Relaxed surfaces of Sc2ZrO (Cmmm)

Miller indices refer to the conventional cell with roughly a = 4.8 Å, b = 9.2 Å, c = 3.2 Å. A slab's termination, or an adsorbate's site, needn't be the most stable one. Unless it was free, the lattice is the bulk crystal's, which may come from another functional.

A (100) slab with CO added as an adsorbate (CO9Sc16Zr8), relaxed in r2SCAN with the first 16 atoms held:
34
Lattice="6.3898 0 0 0 9.1096 0 0 0 22.2629" pbc="T T F"
O 1.597 0 6.115
O 4.792 0 6.115
Sc 0 1.478 6.254
Sc 3.195 1.478 6.254
Sc 0 7.631 6.254
Sc 3.195 7.631 6.254
Zr 1.597 4.555 6.404
Zr 4.792 4.555 6.404
Zr 1.597 0 8.624
Zr 4.792 0 8.624
Sc 0 3.092 8.687
Sc 3.195 3.092 8.687
O 1.597 4.555 8.736
O 4.792 4.555 8.736
Sc 0 6.018 8.687
Sc 3.195 6.018 8.687
Sc 6.363 7.65 11.046
O 1.577 0.011 11.074
Sc 3.159 1.498 11.093
Sc 6.345 1.475 11.073
Zr 1.652 4.541 11.142
Zr 4.823 4.517 11.143
Sc 3.144 7.61 11.084
O 4.731 9.09 11.054
Zr 4.728 0.002 13.351
Zr 1.474 0.068 13.399
Sc 0.091 6.041 13.464
Sc 3.269 5.979 13.521
Sc 0.135 3.136 13.61
Sc 3.455 2.971 13.657
O 1.704 4.573 13.713
O 4.895 4.609 13.655
C 6.32 1.116 14.377
O 5.137 1.812 14.644

A (100) slab with CO added as an adsorbate (CO9Sc16Zr8), relaxed in r2SCAN with the first 16 atoms held:
34
Lattice="6.3898 0 0 0 9.1096 0 0 0 22.2629" pbc="T T F"
O 1.597 0 6.115
O 4.792 0 6.115
Sc 0 1.478 6.254
Sc 3.195 1.478 6.254
Sc 0 7.631 6.254
Sc 3.195 7.631 6.254
Zr 1.597 4.555 6.404
Zr 4.792 4.555 6.404
Zr 1.597 0 8.624
Zr 4.792 0 8.624
Sc 0 3.092 8.687
Sc 3.195 3.092 8.687
O 1.597 4.555 8.736
O 4.792 4.555 8.736
Sc 0 6.018 8.687
Sc 3.195 6.018 8.687
O 4.715 0.001 11.038
Sc 6.348 1.451 11.024
Sc 3.148 1.492 11.12
Zr 1.634 4.515 11.118
Zr 4.836 4.533 11.124
Sc 3.149 7.61 11.097
Sc 6.361 7.654 11.061
O 1.592 9.108 11.066
Zr 4.792 0.013 13.362
Zr 1.429 0.058 13.375
Sc 0.097 5.972 13.441
Sc 3.267 5.94 13.494
O 4.908 4.585 13.585
Sc 0.169 3.002 13.656
O 1.69 4.586 13.733
Sc 3.59 2.911 13.844
O 6.349 1.063 14.695
C 5.112 1.742 14.664
